Relaxed surfaces of LaCrTeO6 (P-31c)

Miller indices refer to the conventional cell with roughly a = 5.2 Å, c = 10.4 Å. A slab's termination, or an adsorbate's site, needn't be the most stable one. Unless it was free, the lattice is the bulk crystal's, which may come from another functional.

A (10-12) slab (8 Cr, 8 La, 48 O and 8 Te atoms), relaxed in r2SCAN:
72
Lattice="5.1687 0 0 0 13.7402 0 0 0 28.1373" pbc="T T F"
O 4.125 13.595 7.838
O 1.586 6.835 7.895
O 3.196 10.957 8.039
O 0.715 4.09 8.111
O 1.648 0.556 8.574
Cr 0.09 5.771 8.55
Te 2.682 12.655 8.594
O 4.206 7.564 8.692
La 2.403 3.008 8.867
La 5.108 9.723 9.031
O 3.488 5.167 9.232
O 0.965 11.971 9.165
Te 2.594 6.873 9.481
Cr 0.026 13.7 9.488
O 4.545 1.777 9.944
O 1.947 8.677 9.937
O 1 5.983 10.217
O 3.545 12.766 10.261
O 1.686 2.832 11.155
O 4.31 9.74 11.229
O 0.766 0.157 11.32
O 3.285 7.018 11.301
Te 0.075 1.924 11.719
Cr 2.624 8.813 11.784
O 4.34 3.594 12.086
O 1.645 10.524 12.162
La 5.142 5.889 12.403
La 2.559 12.797 12.542
O 3.689 1.21 12.632
O 0.991 8.121 12.668
Cr 2.663 2.895 12.887
Te 0.049 9.783 12.953
O 1.042 1.886 13.407
O 1.93 4.685 13.354
O 4.502 11.532 13.354
O 3.631 8.828 13.497
O 4.122 5.755 14.64
O 1.542 12.696 14.73
O 3.251 3.05 14.784
O 0.654 9.897 14.783
Te 2.535 4.8 15.184
Cr 5.09 11.687 15.251
O 1.594 6.462 15.47
O 4.064 13.372 15.505
La 0.026 1.785 15.595
La 2.611 8.693 15.735
O 0.94 4.058 15.975
O 3.413 10.988 16.052
Cr 5.129 5.77 16.354
Te 2.509 12.658 16.418
O 1.819 0.685 16.817
O 4.468 7.565 16.837
O 3.443 4.842 16.908
O 0.898 11.751 16.983
O 4.208 1.816 17.876
O 1.585 8.6 17.921
O 0.637 5.905 18.2
O 3.208 12.806 18.193
Cr 2.558 0.882 18.649
Te 5.159 7.71 18.657
O 4.266 9.415 18.906
O 1.619 2.612 18.973
La 2.645 4.86 19.106
La 0.181 11.574 19.271
O 3.547 7.018 19.445
Te 5.071 1.927 19.544
O 0.937 0.287 19.563
Cr 2.494 8.811 19.587
O 1.869 10.493 20.027
O 4.557 3.626 20.099
O 0.998 7.747 20.243
O 3.628 0.987 20.299

A (10-13) slab (16 Cr, 16 La, 96 O and 16 Te atoms), relaxed in r2SCAN with the first 56 atoms held:
144
Lattice="10.3374 0 0 -2.5844 16.9993 0 0 0 26.2885" pbc="T T F"
La 2.584 9.927 11.075
La 7.753 9.927 11.075
O -1.919 15.753 11.22
O 3.249 15.753 11.22
O 1.593 12.161 11.271
O 6.762 12.161 11.271
Cr 2.584 13.882 11.303
Cr 7.753 13.882 11.303
O 0.928 6.784 11.585
O 6.097 6.784 11.585
O 4.177 2.832 11.915
O 9.346 2.832 11.915
Te 0 12.704 12.218
Te 5.169 12.704 12.218
O -0.665 10.891 12.257
O 4.504 10.891 12.257
O 0.928 14.397 12.273
O 6.097 14.397 12.273
La 0 16.659 12.447
La 5.169 16.659 12.447
O 1.656 1.922 12.621
O 6.825 1.922 12.621
O 3.249 5.428 12.637
O 8.418 5.428 12.637
Te 2.584 3.615 12.676
Te 7.753 3.615 12.676
O -1.593 13.487 12.979
O 3.576 13.487 12.979
O 1.656 9.535 13.309
O 6.825 9.535 13.309
Cr 0 2.436 13.591
Cr 5.169 2.436 13.591
O 0.991 4.158 13.623
O 6.16 4.158 13.623
O 4.504 0.566 13.674
O 9.673 0.566 13.674
La 0 6.391 13.819
La 5.169 6.391 13.819
O -0.991 8.625 14.015
O 4.177 8.625 14.015
Cr 0 10.346 14.048
Cr 5.169 10.346 14.048
O 0.665 12.217 13.965
O 5.834 12.217 13.965
O 3.513 3.248 14.329
O 8.681 3.248 14.329
O -0.991 16.295 14.659
O 4.177 16.295 14.659
O 1.919 7.355 15.001
O 7.088 7.355 15.001
Te 2.584 9.168 14.963
Te 7.753 9.168 14.963
O 3.513 10.861 15.018
O 8.681 10.861 15.018
La 2.584 13.123 15.192
La 7.753 13.123 15.192
O 0.818 11.11 7.893
O 5.987 11.11 7.893
O 1.627 16.543 7.852
O 6.796 16.543 7.852
O -0.535 8.052 8.2
O 4.634 8.052 8.2
Cr -0.175 9.813 8.53
Cr 4.993 9.813 8.53
O -0.886 15.567 8.523
O 4.282 15.567 8.523
O 3.321 2.113 8.593
O 8.49 2.113 8.593
La 0.104 13.146 8.57
La 5.273 13.146 8.57
Cr 2.805 0.471 8.672
Cr 7.973 0.471 8.672
O -1.488 10.731 9.081
O 3.681 10.731 9.081
O 1.587 6.387 9.166
O 6.755 6.387 9.166
O 1.017 0.885 9.416
O 6.185 0.885 9.416
Te 2.7 16.164 9.394
Te 7.868 16.164 9.394
O 1.978 14.318 9.466
O 7.146 14.318 9.466
La -0.117 3.175 9.774
La 5.052 3.175 9.774
O 4.235 5.464 9.8
O 9.403 5.464 9.8
Te 0.018 7.164 9.871
Te 5.187 7.164 9.871
O 0.621 9.104 10.05
O 5.79 9.104 10.05
O 1.094 16.959 10.246
O 6.263 16.959 10.246
O -0.921 13.112 10.582
O 4.248 13.112 10.582
Cr 2.56 5.984 10.793
Cr 7.729 5.984 10.793
O 3.572 7.694 10.819
O 8.741 7.694 10.819
O 1.918 4.069 10.911
O 7.087 4.069 10.911
O 0.671 1.922 15.343
O 5.839 1.922 15.343
Te 0.045 0.092 15.437
Te 5.213 0.092 15.437
O 1.585 15.427 15.403
O 6.754 15.427 15.403
O 0.983 9.955 15.718
O 6.151 9.955 15.718
O -0.822 6.081 16.102
O 4.346 6.08 16.102
O 3.599 0.659 16.345
O 8.768 0.659 16.345
La 2.62 2.885 16.514
La 7.789 2.884 16.514
O -0.662 14.025 16.528
O 4.507 14.025 16.528
Cr 0.083 15.937 16.532
Cr 5.252 15.937 16.532
O 3.199 8.724 16.724
O 8.367 8.725 16.724
O 1.729 5.104 16.793
O 6.898 5.104 16.793
Cr 2.593 6.769 16.855
Cr 7.762 6.769 16.855
O -1.531 16.812 17.03
O 3.638 16.812 17.03
O 1.736 12.878 17.373
O 6.905 12.878 17.373
O 4.421 3.764 17.614
O 9.589 3.764 17.614
La -0.036 9.35 17.749
La 5.133 9.35 17.749
Te -0.049 5.538 17.811
Te 5.12 5.538 17.81
O 1.099 7.361 17.798
O 6.267 7.361 17.798
O 0.684 15.612 18.015
O 5.853 15.611 18.015
O -0.549 11.517 18.099
O 4.619 11.517 18.099
Te 0.11 13.297 18.15
Te 5.279 13.297 18.15
O 3.609 6.578 18.474
O 8.777 6.579 18.474

A (10-10) slab (8 Cr, 8 La, 48 O and 8 Te atoms), relaxed in r2SCAN:
72
Lattice="5.1687 0 0 0 10.4234 0 0 0 35.037" pbc="T T F"
O 3.571 1.59 8.019
O 1.597 3.621 8.019
Cr 0 2.606 8.094
O 0.976 1.464 9.179
O 4.193 3.748 9.179
Te 2.584 2.606 9.292
O 3.271 1.545 10.768
O 1.898 3.666 10.768
O 3.309 6.659 10.899
O 1.86 8.976 10.899
La 5.095 5.224 10.976
La 0.074 10.412 10.976
Te 2.584 7.818 12.196
Cr 2.584 2.606 12.284
O 0.982 6.737 12.434
O 4.187 8.898 12.434
O 0.938 1.526 12.504
O 4.231 3.686 12.504
O 3.591 1.517 13.621
O 1.578 3.695 13.621
O 3.498 6.766 13.602
O 1.671 8.869 13.602
Te 0 2.606 13.82
Cr 0 7.818 13.785
O 0.674 1.523 15.252
O 4.495 3.688 15.252
La 2.589 5.256 15.259
O 0.646 6.727 15.321
O 4.522 8.908 15.321
La 2.58 10.379 15.259
Cr 0 2.606 16.78
Te 0 7.818 16.781
O 3.568 6.743 16.923
O 1.601 8.892 16.923
O 3.51 1.523 16.953
O 1.658 3.689 16.953
O 0.984 1.531 18.114
O 4.185 3.681 18.114
O 0.926 6.735 18.084
O 4.243 8.901 18.084
Te 2.584 2.606 18.256
Cr 2.584 7.818 18.257
O 3.231 1.515 19.716
O 1.938 3.697 19.716
La 0.004 0.044 19.778
La 5.164 5.168 19.778
O 3.258 6.735 19.785
O 1.91 8.9 19.785
Te 2.584 7.818 21.217
Cr 2.584 2.606 21.251
O 0.913 1.554 21.435
O 4.256 3.658 21.435
O 1.006 6.729 21.416
O 4.163 8.906 21.416
O 3.522 6.738 22.533
O 1.646 8.897 22.533
O 3.566 1.526 22.603
O 1.602 3.686 22.603
Te 0 2.606 22.841
Cr 0 7.818 22.753
La 2.511 0.012 24.061
O 0.725 1.447 24.138
O 4.444 3.765 24.138
La 2.658 5.2 24.061
O 0.686 6.757 24.269
O 4.482 8.878 24.269
Te 0 7.818 25.745
O 3.56 6.676 25.858
O 1.608 8.959 25.858
Cr 2.584 7.818 26.943
O 0.987 6.802 27.018
O 4.182 8.833 27.018

A (10-11) slab (12 Cr, 12 La, 72 O and 12 Te atoms), relaxed in r2SCAN with the first 42 atoms held:
108
Lattice="10.3374 0 0 2.5844 11.3439 0 0 0 28.5248" pbc="T T F"
O 4.24 10.315 11.933
O 9.409 10.315 11.933
Cr 5.169 0.039 12.187
Cr 10.337 0.039 12.187
O 4.504 4.409 12.479
O 9.673 4.409 12.479
O 3.513 0.959 12.786
O 8.681 0.959 12.786
O 6.762 9.861 12.991
O 11.93 9.861 12.991
O 5.834 6.396 13.332
O 11.002 6.396 13.332
Te 5.169 10.794 13.558
Te 10.337 10.794 13.558
O 0.991 0.504 13.845
O 6.16 0.504 13.845
La 2.584 7.811 13.9
La 7.753 7.811 13.9
O 1.593 3.775 13.956
O 6.762 3.775 13.956
Te 5.169 4.828 14.243
Te 10.337 4.828 14.243
O 4.504 9.226 14.468
O 9.673 9.226 14.468
O 3.576 5.762 14.809
O 8.744 5.762 14.809
O 4.24 3.32 15.014
O 9.409 3.32 15.014
O 5.834 11.214 15.322
O 11.002 11.214 15.322
Cr 2.584 4.239 15.614
Cr 7.753 4.239 15.614
O 6.097 5.307 15.868
O 11.266 5.307 15.868
La 5.169 1.256 15.957
La 10.337 1.256 15.957
O 6.825 8.549 16.046
O 11.994 8.549 16.046
Cr 5.169 9.617 16.3
Cr 10.337 9.617 16.3
O 1.919 2.643 16.592
O 7.088 2.643 16.592
O 4.176 0.626 7.846
O 9.345 0.626 7.846
Cr 2.588 1.569 8.266
Cr 7.757 1.569 8.266
O 0.992 2.532 8.549
O 6.16 2.532 8.549
O 1.612 0.116 8.874
O 6.781 0.116 8.874
O 3.332 8.267 9.278
O 8.5 8.266 9.278
Te 5.175 1.138 9.39
Te 10.343 1.138 9.39
O 3.56 2.218 9.698
O 8.728 2.218 9.698
O 4.317 5.504 9.908
O 9.485 5.503 9.908
La 5.186 9.46 9.94
La 10.354 9.46 9.941
Te 2.734 6.624 10.055
Te 7.903 6.624 10.055
O 7.078 10.966 10.39
O 12.246 10.966 10.39
O 6.154 7.481 10.754
O 11.323 7.481 10.754
O 1.626 5.062 11.013
O 6.794 5.062 11.013
O 0.68 1.599 11.161
O 5.849 1.599 11.161
Cr 5.259 5.968 11.459
Cr 10.428 5.968 11.459
La 2.578 3.058 11.788
La 7.747 3.058 11.788
O 3.542 7.054 11.763
O 8.711 7.054 11.763
O 3.512 10.529 16.9
O 8.681 10.529 16.9
O 4.197 8.086 17.121
O 9.366 8.086 17.121
O 3.198 4.671 17.46
O 8.366 4.671 17.46
Te 2.602 8.979 17.747
Te 7.77 8.979 17.747
La 5.264 6.105 17.879
La 10.433 6.105 17.879
O 6.172 10.091 17.941
O 11.341 10.091 17.941
O 3.989 1.919 18.098
O 9.158 1.919 18.098
Te 2.454 3.157 18.378
Te 7.623 3.157 18.378
O 1.855 7.439 18.528
O 7.023 7.439 18.528
O 6.015 4.012 18.926
O 11.184 4.012 18.927
O 1.482 1.623 19.131
O 6.651 1.623 19.131
O 3.339 9.568 19.393
O 8.508 9.568 19.393
Cr 4.892 2.316 19.696
Cr 10.061 2.316 19.696
La 5.124 11.008 19.701
La 10.293 11.008 19.701
O 3.481 3.504 19.957
O 8.65 3.505 19.957
O 4.428 0.932 20.601
O 9.596 0.932 20.601
